Relaxed structures from a DFT study of a Si vacancy near the interface of pseudomorphic Si0.5Ge0.5 on Si(001)

They can include metastable forms and reference structures, such as a clean host or a free molecule. Learned potentials proposed many of the starting structures, and made any amorphous part.

A periodic cell (Ge60Si179, charge +2), relaxed in HSE06:
239
Lattice="12.174 0 0 0 12.174 0 0 0 33.1968" pbc="T T T"
Ge 7.907 0.597 0.69
Si 11.591 1.819 0.674
Si 3.043 3.021 0.732
Si 6.671 4.267 0.67
Ge 10.344 5.472 0.667
Ge 1.833 6.67 0.717
Si 5.463 7.969 0.686
Ge 9.114 9.165 0.701
Ge 0.627 10.311 0.701
Si 4.266 11.573 0.727
Ge 0.024 0.023 2.112
Si 3.651 1.208 2.112
Ge 7.246 2.454 2.108
Ge 10.995 3.629 2.099
Si 2.41 4.814 2.112
Ge 6.071 6.112 2.05
Ge 9.785 7.319 2.129
Si 1.227 8.497 2.124
Si 4.892 9.766 2.095
Si 8.476 10.964 2.126
Si 1.863 0.618 3.515
Si 5.44 1.792 3.517
Ge 9.124 3.045 3.521
Si 0.624 4.259 3.521
Ge 4.226 5.477 3.498
Ge 7.895 6.733 3.525
Si 11.636 7.88 3.518
Ge 3.056 9.153 3.507
Si 6.679 10.366 3.51
Ge 10.315 11.56 3.506
Si 6.077 0 4.898
Ge 1.22 2.43 4.946
Ge 4.858 3.621 4.942
Si 0.021 6.066 4.886
Si 3.643 7.308 4.899
Si 7.281 8.568 4.894
Ge 10.991 9.703 4.903
Si 2.465 11.008 4.903
Ge 9.72 1.214 4.992
Ge 8.492 4.877 4.964
Si 7.843 0.62 6.326
Ge 10.391 5.481 6.346
Ge 1.841 6.662 6.311
Ge 5.469 7.907 6.288
Ge 9.12 9.091 6.319
Ge 0.642 10.426 6.332
Si 4.263 11.602 6.274
Si 11.572 1.816 6.377
Si 3.033 3.062 6.367
Si 6.681 4.221 6.353
Ge 3.653 1.218 7.743
Si 7.255 2.417 7.715
Si 10.99 3.629 7.723
Ge 1.197 8.528 7.734
Ge 4.845 9.782 7.699
Ge 8.547 10.99 7.718
Si 0.003 0.04 7.788
Si 2.462 4.857 7.751
Ge 6.078 6.056 7.751
Si 9.717 7.282 7.758
Si 5.478 1.871 9.143
Ge 9.126 3.017 9.07
Si 7.918 6.698 9.121
Ge 6.696 10.374 9.145
Si 10.375 11.547 9.141
Si 1.816 0.625 9.16
Ge 0.626 4.242 9.157
Si 4.245 5.452 9.154
Ge 11.525 7.907 9.184
Ge 3.026 9.159 9.181
Ge 9.733 1.185 10.546
Si 4.828 3.645 10.533
Ge 8.515 4.874 10.511
Si 2.389 11.005 10.54
Ge 6.104 0.067 10.572
Si 1.264 2.42 10.57
Si 0.04 6.08 10.565
Ge 3.659 7.274 10.588
Ge 7.311 8.504 10.565
Si 10.906 9.754 10.562
Ge 6.666 4.223 11.943
Ge 10.37 5.497 11.941
Ge 0.571 10.372 11.945
Ge 4.21 11.608 11.946
Si 7.932 0.624 12.002
Ge 11.601 1.805 11.964
Si 3.048 3.054 11.955
Si 1.826 6.639 11.975
Si 5.495 7.897 11.976
Si 9.114 9.184 11.968
Si 3.634 1.261 13.344
Ge 1.213 8.488 13.339
Si 7.33 2.428 13.37
Ge 10.965 3.658 13.4
Si 2.436 4.843 13.371
Ge 6.055 6.074 13.409
Ge 9.69 7.336 13.376
Ge 4.882 9.744 13.354
Si 8.557 10.995 13.363
Si 12.143 12.167 13.402
Ge 1.825 0.617 14.744
Ge 5.476 1.829 14.757
Si 9.1 3.068 14.762
Si 0.634 4.279 14.761
Si 4.221 5.459 14.797
Si 7.887 6.667 14.798
Ge 11.537 7.957 14.807
Ge 3.06 9.073 14.794
Ge 6.748 10.395 14.785
Si 10.337 11.564 14.776
Si 6.062 0.037 16.225
Ge 9.702 1.258 16.194
Ge 1.216 2.468 16.187
Si 4.856 3.641 16.185
Si 8.534 4.848 16.179
Ge 0.011 6.077 16.192
Si 3.649 7.24 16.204
Ge 7.315 8.501 16.206
Si 10.941 9.801 16.199
Ge 2.435 10.946 16.198
Si 6.668 4.326 17.49
Si 7.865 0.625 17.594
Si 11.559 1.835 17.582
Si 3.067 3.053 17.577
Si 10.319 5.484 17.563
Si 1.841 6.695 17.59
Si 5.456 7.871 17.556
Si 9.149 9.17 17.568
Si 0.583 10.357 17.578
Si 4.283 11.542 17.577
Si 0.021 0.018 18.93
Si 3.716 1.223 18.903
Si 10.894 3.647 18.911
Si 2.419 4.859 18.936
Si 9.741 7.326 18.923
Si 1.212 8.527 18.925
Si 4.876 9.707 18.932
Si 6.085 6.054 18.958
Si 8.514 10.995 18.957
Si 1.866 0.618 20.286
Si 5.536 1.821 20.274
Si 9.111 3.035 20.314
Si 0.575 4.251 20.289
Si 4.24 5.471 20.299
Si 7.918 6.706 20.281
Si 11.568 7.907 20.286
Si 3.04 9.13 20.284
Si 6.7 10.322 20.291
Si 10.37 11.568 20.291
Si 9.713 1.198 21.64
Si 1.22 2.433 21.631
Si 4.916 3.655 21.622
Si 8.484 4.868 21.633
Si 12.168 6.081 21.642
Si 3.648 7.308 21.648
Si 10.962 9.733 21.644
Si 2.447 10.96 21.639
Si 6.131 12.169 21.628
Si 7.309 8.513 21.66
Si 7.918 0.597 23.028
Si 11.566 1.836 22.994
Si 3.058 3.029 22.981
Si 6.696 4.264 23.028
Si 10.35 5.459 22.994
Si 1.825 6.691 23.002
Si 5.477 7.91 23.006
Si 9.138 9.125 23.007
Si 0.614 10.349 22.997
Si 4.266 11.582 22.989
Si 2.45 4.865 24.346
Si 3.661 1.221 24.356
Si 7.309 2.431 24.372
Si 10.954 3.646 24.362
Si 6.084 6.093 24.375
Si 9.734 7.292 24.357
Si 1.218 8.521 24.357
Si 4.881 9.747 24.351
Si 8.528 10.942 24.376
Si 12.166 12.171 24.352
Si 1.823 0.616 25.709
Si 5.48 1.826 25.725
Si 9.135 3.037 25.73
Si 0.62 4.258 25.71
Si 4.26 5.474 25.724
Si 7.917 6.69 25.727
Si 11.566 7.905 25.714
Si 3.047 9.138 25.706
Si 6.696 10.344 25.725
Si 10.351 11.562 25.727
Si 9.743 1.213 27.089
Si 1.221 2.438 27.075
Si 4.872 3.65 27.084
Si 8.525 4.863 27.086
Si 0.006 6.085 27.075
Si 3.65 7.308 27.07
Si 7.305 8.517 27.082
Si 10.956 9.732 27.079
Si 2.435 10.96 27.066
Si 6.086 12.171 27.08
Si 7.91 0.606 28.44
Si 11.573 1.827 28.44
Si 3.046 3.045 28.439
Si 6.698 4.254 28.445
Si 10.354 5.473 28.438
Si 1.829 6.702 28.436
Si 5.475 7.904 28.432
Si 9.128 9.13 28.442
Si 0.613 10.35 28.428
Si 4.257 11.567 28.432
Si 0.014 0.001 29.795
Si 3.65 1.217 29.796
Si 7.3 2.426 29.806
Si 10.964 3.65 29.801
Si 2.442 4.875 29.795
Si 6.08 6.08 29.796
Si 9.734 7.3 29.795
Si 1.22 8.531 29.793
Si 4.866 9.733 29.782
Si 8.519 10.959 29.801
Si 11.562 7.919 31.142
Si 6.682 10.348 31.147
Si 10.357 11.573 31.145
Si 1.837 0.604 31.168
Si 5.465 1.827 31.164
Si 9.133 3.036 31.154
Si 0.623 4.255 31.154
Si 4.261 5.479 31.168
Si 7.901 6.694 31.154
Si 3.05 9.133 31.153
Si 9.769 1.22 32.515
Si 1.238 2.434 32.528
Si 4.844 3.646 32.535
Si 8.485 4.853 32.5
Si 0.007 6.091 32.482
Si 3.669 7.319 32.518
Si 7.277 8.523 32.507
Si 10.956 9.746 32.493
Si 2.474 10.957 32.526
Si 6.054 12.163 32.511

A periodic cell (Ge60Si179, charge +1, net moment 1 μB), relaxed in HSE06:
239
Lattice="12.174 0 0 0 12.174 0 0 0 33.1968" pbc="T T T"
Ge 7.907 0.598 0.69
Si 11.59 1.821 0.675
Si 3.042 3.021 0.733
Si 6.671 4.267 0.67
Ge 10.343 5.473 0.667
Ge 1.833 6.671 0.718
Si 5.464 7.969 0.687
Ge 9.114 9.166 0.702
Ge 0.627 10.312 0.702
Si 4.266 11.574 0.727
Ge 0.024 0.025 2.112
Si 3.651 1.209 2.113
Ge 7.246 2.456 2.109
Ge 10.995 3.631 2.1
Si 2.411 4.816 2.112
Ge 6.072 6.113 2.051
Ge 9.785 7.321 2.13
Si 1.227 8.498 2.126
Si 4.892 9.767 2.096
Si 8.476 10.966 2.127
Si 1.862 0.622 3.516
Si 5.44 1.796 3.518
Ge 9.123 3.049 3.522
Si 0.624 4.263 3.521
Ge 4.226 5.479 3.499
Ge 7.895 6.737 3.527
Si 11.635 7.884 3.519
Ge 3.056 9.156 3.509
Si 6.678 10.37 3.511
Ge 10.314 11.564 3.508
Si 6.076 0.005 4.9
Ge 1.221 2.436 4.946
Ge 4.857 3.624 4.945
Si 0.021 6.071 4.888
Si 3.643 7.311 4.9
Si 7.279 8.572 4.895
Ge 10.99 9.707 4.905
Si 2.465 11.013 4.904
Ge 9.719 1.219 4.994
Ge 8.491 4.881 4.967
Si 7.842 0.628 6.328
Ge 10.39 5.488 6.348
Ge 1.84 6.668 6.312
Ge 5.468 7.912 6.291
Ge 9.116 9.099 6.321
Ge 0.641 10.432 6.333
Si 4.262 11.608 6.276
Si 11.572 1.825 6.377
Si 3.032 3.067 6.37
Si 6.68 4.227 6.356
Ge 3.652 1.224 7.747
Si 7.255 2.424 7.719
Si 10.989 3.637 7.726
Ge 1.196 8.535 7.735
Ge 4.844 9.789 7.699
Ge 8.545 10.999 7.721
Si 0.004 0.051 7.785
Si 2.461 4.863 7.753
Ge 6.077 6.061 7.755
Si 9.713 7.29 7.758
Si 5.477 1.879 9.148
Ge 9.124 3.027 9.076
Si 7.917 6.705 9.125
Ge 6.693 10.383 9.148
Si 10.378 11.56 9.139
Si 1.813 0.632 9.163
Ge 0.625 4.251 9.16
Si 4.242 5.458 9.158
Ge 11.52 7.916 9.182
Ge 3.025 9.166 9.181
Ge 9.734 1.194 10.549
Si 4.825 3.653 10.538
Ge 8.514 4.883 10.518
Si 2.389 11.012 10.542
Ge 6.1 0.075 10.577
Si 1.262 2.428 10.573
Si 0.033 6.093 10.563
Ge 3.655 7.283 10.589
Ge 7.308 8.514 10.564
Si 10.91 9.77 10.555
Ge 6.662 4.236 11.95
Ge 10.372 5.505 11.949
Ge 0.574 10.374 11.949
Si 7.93 0.634 12.005
Ge 11.6 1.816 11.971
Si 3.044 3.065 11.96
Si 1.814 6.652 11.972
Si 5.492 7.905 11.974
Si 9.121 9.198 11.956
Ge 4.204 11.62 11.954
Si 3.631 1.274 13.354
Si 7.328 2.436 13.372
Ge 10.964 3.665 13.414
Si 2.422 4.861 13.364
Ge 6.049 6.093 13.409
Ge 9.689 7.359 13.365
Ge 1.213 8.496 13.355
Ge 4.875 9.751 13.353
Si 8.558 11.001 13.357
Si 12.153 12.173 13.401
Ge 1.822 0.63 14.761
Ge 5.47 1.859 14.764
Si 9.091 3.086 14.769
Si 0.639 4.28 14.776
Si 4.202 5.471 14.783
Si 7.898 6.679 14.781
Ge 11.534 7.948 14.82
Ge 3.062 9.086 14.813
Ge 6.752 10.387 14.779
Si 10.348 11.553 14.764
Si 6.046 0.04 16.203
Ge 9.732 1.26 16.169
Ge 1.223 2.477 16.22
Si 4.852 3.693 16.168
Si 8.499 4.879 16.163
Ge 12.168 6.063 16.217
Si 3.645 7.247 16.207
Ge 7.307 8.499 16.205
Si 10.946 9.799 16.206
Ge 2.444 10.967 16.219
Si 7.922 0.491 17.497
Si 6.673 4.282 17.498
Si 11.55 1.841 17.605
Si 3.099 3.062 17.589
Si 10.286 5.448 17.571
Si 1.837 6.691 17.597
Si 5.45 7.88 17.571
Si 9.153 9.144 17.567
Si 0.588 10.362 17.588
Si 4.296 11.576 17.604
Si 0.057 0.03 18.944
Si 3.852 1.285 18.944
Si 2.386 4.846 18.948
Si 6.067 6.05 18.924
Si 9.728 7.299 18.93
Si 1.211 8.525 18.932
Si 4.883 9.725 18.932
Si 10.751 3.593 18.952
Si 8.54 10.964 18.974
Si 1.939 0.644 20.276
Si 5.808 1.896 20.262
Si 8.827 2.907 20.276
Si 0.505 4.218 20.274
Si 4.238 5.454 20.294
Si 7.893 6.675 20.279
Si 11.562 7.894 20.287
Si 3.048 9.131 20.285
Si 6.705 10.325 20.306
Si 10.394 11.577 20.306
Si 6.143 0.009 21.642
Si 1.22 2.43 21.629
Si 4.935 3.642 21.624
Si 8.47 4.827 21.623
Si 12.158 6.062 21.639
Si 3.651 7.297 21.641
Si 10.964 9.725 21.645
Si 2.458 10.966 21.637
Si 9.701 1.202 21.652
Si 7.309 8.497 21.656
Si 11.563 1.822 22.986
Si 3.068 3.027 22.968
Si 6.69 4.273 23.043
Si 10.331 5.437 22.979
Si 1.823 6.68 22.991
Si 5.475 7.905 23.006
Si 9.138 9.113 23.007
Si 0.62 10.347 22.992
Si 4.28 11.581 22.988
Si 7.93 0.568 23.052
Si 2.457 4.858 24.339
Si 9.733 7.274 24.348
Si 1.22 8.513 24.349
Si 4.881 9.744 24.35
Si 3.658 1.218 24.352
Si 7.31 2.424 24.371
Si 10.958 3.638 24.356
Si 6.082 6.096 24.388
Si 8.532 10.92 24.393
Si 12.165 12.165 24.35
Si 1.823 0.608 25.705
Si 5.48 1.821 25.722
Si 9.138 3.03 25.726
Si 0.623 4.252 25.702
Si 4.257 5.472 25.728
Si 7.92 6.688 25.731
Si 11.566 7.897 25.706
Si 3.047 9.13 25.704
Si 6.694 10.331 25.733
Si 10.357 11.551 25.732
Si 9.744 1.206 27.087
Si 1.222 2.433 27.071
Si 4.873 3.645 27.082
Si 8.527 4.857 27.084
Si 0.008 6.079 27.069
Si 3.648 7.305 27.073
Si 7.306 8.509 27.09
Si 10.961 9.721 27.08
Si 2.435 10.954 27.063
Si 6.086 12.166 27.078
Si 7.91 0.602 28.439
Si 11.574 1.823 28.437
Si 3.045 3.041 28.436
Si 6.699 4.249 28.443
Si 10.356 5.47 28.436
Si 1.827 6.698 28.436
Si 5.474 7.898 28.435
Si 9.131 9.127 28.444
Si 0.616 10.343 28.429
Si 4.257 11.561 28.431
Si 3.65 1.212 29.794
Si 7.301 2.422 29.805
Si 10.965 3.646 29.799
Si 2.441 4.871 29.794
Si 6.08 6.074 29.798
Si 9.735 7.296 29.796
Si 1.221 8.527 29.796
Si 4.867 9.73 29.783
Si 8.521 10.957 29.801
Si 0.015 12.171 29.793
Si 11.562 7.917 31.143
Si 6.683 10.346 31.147
Si 10.358 11.572 31.145
Si 1.838 0.602 31.167
Si 5.465 1.824 31.163
Si 9.133 3.034 31.153
Si 0.623 4.253 31.154
Si 4.26 5.476 31.169
Si 7.901 6.692 31.154
Si 3.051 9.13 31.155
Si 9.77 1.22 32.515
Si 1.238 2.433 32.528
Si 4.844 3.644 32.535
Si 8.485 4.852 32.5
Si 0.008 6.09 32.482
Si 3.67 7.317 32.519
Si 7.278 8.521 32.507
Si 10.956 9.746 32.494
Si 2.475 10.956 32.526
Si 6.055 12.162 32.511

A periodic cell (Ge60Si179, charge -1, net moment 1 μB), relaxed in HSE06:
239
Lattice="12.174 0 0 0 12.174 0 0 0 33.1968" pbc="T T T"
Ge 7.907 0.598 0.688
Si 11.59 1.82 0.673
Si 3.043 3.021 0.731
Si 6.67 4.266 0.668
Ge 10.343 5.472 0.665
Ge 1.833 6.67 0.716
Si 5.464 7.968 0.686
Ge 9.114 9.165 0.701
Ge 0.627 10.312 0.7
Si 4.267 11.574 0.725
Ge 0.023 0.023 2.112
Si 3.651 1.208 2.112
Ge 7.246 2.455 2.108
Ge 10.995 3.63 2.1
Si 2.412 4.814 2.112
Ge 6.072 6.111 2.051
Ge 9.785 7.319 2.13
Si 1.227 8.497 2.126
Si 4.893 9.766 2.095
Si 8.476 10.965 2.127
Si 1.863 0.618 3.515
Si 5.441 1.791 3.519
Ge 9.123 3.045 3.524
Si 0.625 4.26 3.522
Ge 4.228 5.475 3.501
Ge 7.896 6.732 3.529
Si 11.636 7.881 3.52
Ge 3.056 9.152 3.51
Si 6.678 10.367 3.512
Ge 10.314 11.56 3.511
Si 6.077 0 4.902
Ge 1.221 2.43 4.947
Ge 4.858 3.619 4.948
Si 0.023 6.066 4.889
Si 3.645 7.307 4.903
Si 7.281 8.568 4.898
Ge 10.991 9.703 4.909
Si 2.466 11.009 4.906
Ge 9.72 1.215 4.998
Ge 8.493 4.876 4.971
Si 7.843 0.621 6.334
Ge 1.842 6.662 6.315
Ge 5.471 7.905 6.295
Ge 9.117 9.094 6.327
Ge 0.643 10.426 6.337
Si 4.264 11.601 6.279
Si 11.573 1.82 6.381
Si 3.033 3.057 6.372
Si 6.681 4.219 6.361
Ge 10.393 5.481 6.352
Si 7.258 2.417 7.726
Si 10.99 3.63 7.733
Ge 1.2 8.528 7.74
Ge 4.848 9.782 7.705
Ge 8.548 10.994 7.73
Si 0.006 0.044 7.791
Ge 3.654 1.216 7.752
Si 2.46 4.852 7.754
Ge 6.078 6.052 7.761
Si 9.715 7.283 7.763
Ge 9.127 3.019 9.086
Si 7.92 6.694 9.131
Si 10.382 11.553 9.148
Si 1.816 0.622 9.17
Si 5.48 1.869 9.156
Ge 0.627 4.243 9.168
Si 4.239 5.445 9.16
Ge 11.523 7.908 9.186
Ge 3.03 9.156 9.186
Ge 6.696 10.376 9.158
Si 4.829 3.644 10.546
Ge 8.517 4.874 10.53
Si 2.395 10.999 10.547
Ge 6.1 0.068 10.59
Ge 9.737 1.185 10.562
Si 1.265 2.418 10.581
Si 0.035 6.086 10.572
Ge 3.654 7.267 10.591
Ge 7.311 8.501 10.569
Si 10.916 9.759 10.561
Si 7.933 0.624 12.019
Ge 11.606 1.807 11.983
Si 3.046 3.055 11.969
Ge 6.665 4.224 11.964
Ge 10.377 5.496 11.961
Si 1.816 6.645 11.985
Si 5.487 7.893 11.972
Si 9.126 9.185 11.96
Ge 0.583 10.362 11.957
Ge 4.202 11.609 11.967
Si 3.635 1.268 13.368
Si 7.33 2.425 13.389
Ge 10.966 3.655 13.426
Si 2.431 4.854 13.376
Ge 6.053 6.09 13.413
Ge 9.686 7.347 13.377
Ge 1.216 8.486 13.378
Ge 4.887 9.734 13.355
Si 8.56 10.977 13.356
Si 12.153 12.153 13.407
Ge 1.817 0.628 14.772
Ge 5.469 1.838 14.785
Si 9.102 3.069 14.786
Si 0.645 4.27 14.789
Si 4.214 5.457 14.794
Si 7.899 6.661 14.798
Ge 11.529 7.939 14.838
Ge 3.071 9.089 14.828
Ge 6.742 10.39 14.779
Si 10.344 11.558 14.765
Si 6.141 0.034 16.209
Ge 9.681 1.208 16.171
Ge 1.22 2.471 16.248
Si 4.901 3.7 16.181
Si 8.449 4.845 16.174
Ge 12.153 6.044 16.234
Si 3.655 7.24 16.215
Ge 7.314 8.496 16.2
Si 10.94 9.799 16.208
Ge 2.47 10.98 16.24
Si 7.82 0.834 17.637
Si 11.505 1.836 17.593
Si 3.129 3.06 17.585
Si 6.746 4.037 17.59
Si 10.247 5.427 17.573
Si 1.836 6.681 17.599
Si 5.47 7.849 17.584
Si 9.137 9.184 17.589
Si 0.59 10.372 17.587
Si 4.356 11.599 17.593
Si 0.067 0.049 18.943
Si 6.09 5.958 18.871
Si 9.709 7.302 18.914
Si 1.212 8.527 18.926
Si 4.906 9.727 18.921
Si 8.512 11.074 18.881
Si 3.964 1.32 18.957
Si 10.643 3.554 18.964
Si 2.373 4.828 18.951
Si 1.988 0.671 20.249
Si 5.986 1.994 20.291
Si 8.633 2.869 20.304
Si 0.449 4.201 20.252
Si 4.248 5.446 20.279
Si 7.872 6.662 20.265
Si 11.548 7.897 20.271
Si 3.058 9.142 20.27
Si 6.737 10.367 20.276
Si 10.364 11.598 20.274
Si 6.151 0.036 21.633
Si 9.683 1.215 21.648
Si 1.217 2.434 21.615
Si 4.932 3.649 21.643
Si 8.462 4.831 21.636
Si 12.149 6.062 21.623
Si 3.657 7.298 21.618
Si 7.307 8.513 21.62
Si 10.951 9.744 21.616
Si 2.464 10.982 21.619
Si 11.553 1.825 22.968
Si 3.059 3.043 22.963
Si 10.323 5.447 22.973
Si 1.821 6.684 22.968
Si 5.478 7.921 22.987
Si 9.133 9.117 22.987
Si 0.615 10.359 22.964
Si 4.289 11.597 22.97
Si 7.932 0.561 23.06
Si 6.679 4.303 23.06
Si 3.651 1.226 24.341
Si 10.96 3.644 24.345
Si 2.449 4.869 24.333
Si 9.735 7.285 24.339
Si 1.217 8.522 24.324
Si 4.878 9.756 24.334
Si 12.161 12.171 24.335
Si 7.307 2.432 24.363
Si 6.077 6.123 24.393
Si 8.532 10.914 24.393
Si 1.819 0.612 25.694
Si 5.475 1.828 25.712
Si 9.137 3.037 25.716
Si 0.617 4.263 25.696
Si 4.25 5.487 25.723
Si 7.92 6.704 25.729
Si 11.566 7.908 25.694
Si 3.044 9.137 25.687
Si 6.69 10.332 25.727
Si 10.359 11.552 25.725
Si 9.744 1.211 27.077
Si 1.219 2.438 27.061
Si 4.869 3.653 27.073
Si 8.526 4.864 27.075
Si 0.005 6.088 27.062
Si 3.64 7.316 27.067
Si 7.304 8.518 27.092
Si 10.964 9.727 27.076
Si 2.433 10.959 27.053
Si 6.083 12.172 27.069
Si 7.908 0.606 28.43
Si 11.573 1.827 28.429
Si 3.043 3.045 28.428
Si 6.697 4.255 28.434
Si 10.354 5.478 28.429
Si 1.822 6.705 28.432
Si 5.469 7.902 28.431
Si 9.132 9.134 28.441
Si 0.618 10.348 28.426
Si 4.254 11.564 28.423
Si 0.015 0.002 29.788
Si 3.648 1.216 29.787
Si 7.299 2.426 29.797
Si 10.963 3.651 29.792
Si 2.439 4.875 29.788
Si 6.077 6.078 29.792
Si 9.733 7.3 29.792
Si 1.219 8.532 29.794
Si 4.865 9.734 29.779
Si 8.521 10.963 29.797
Si 9.133 3.037 31.147
Si 0.622 4.255 31.149
Si 7.898 6.694 31.15
Si 11.56 7.92 31.141
Si 6.683 10.348 31.143
Si 10.359 11.576 31.141
Si 1.838 0.605 31.163
Si 5.464 1.826 31.157
Si 4.258 5.477 31.165
Si 3.051 9.133 31.153
Si 9.769 1.223 32.511
Si 1.238 2.435 32.525
Si 4.843 3.644 32.532
Si 8.484 4.853 32.496
Si 0.007 6.091 32.48
Si 3.67 7.318 32.517
Si 7.277 8.523 32.504
Si 10.954 9.748 32.492
Si 2.474 10.958 32.524
Si 6.054 12.163 32.507
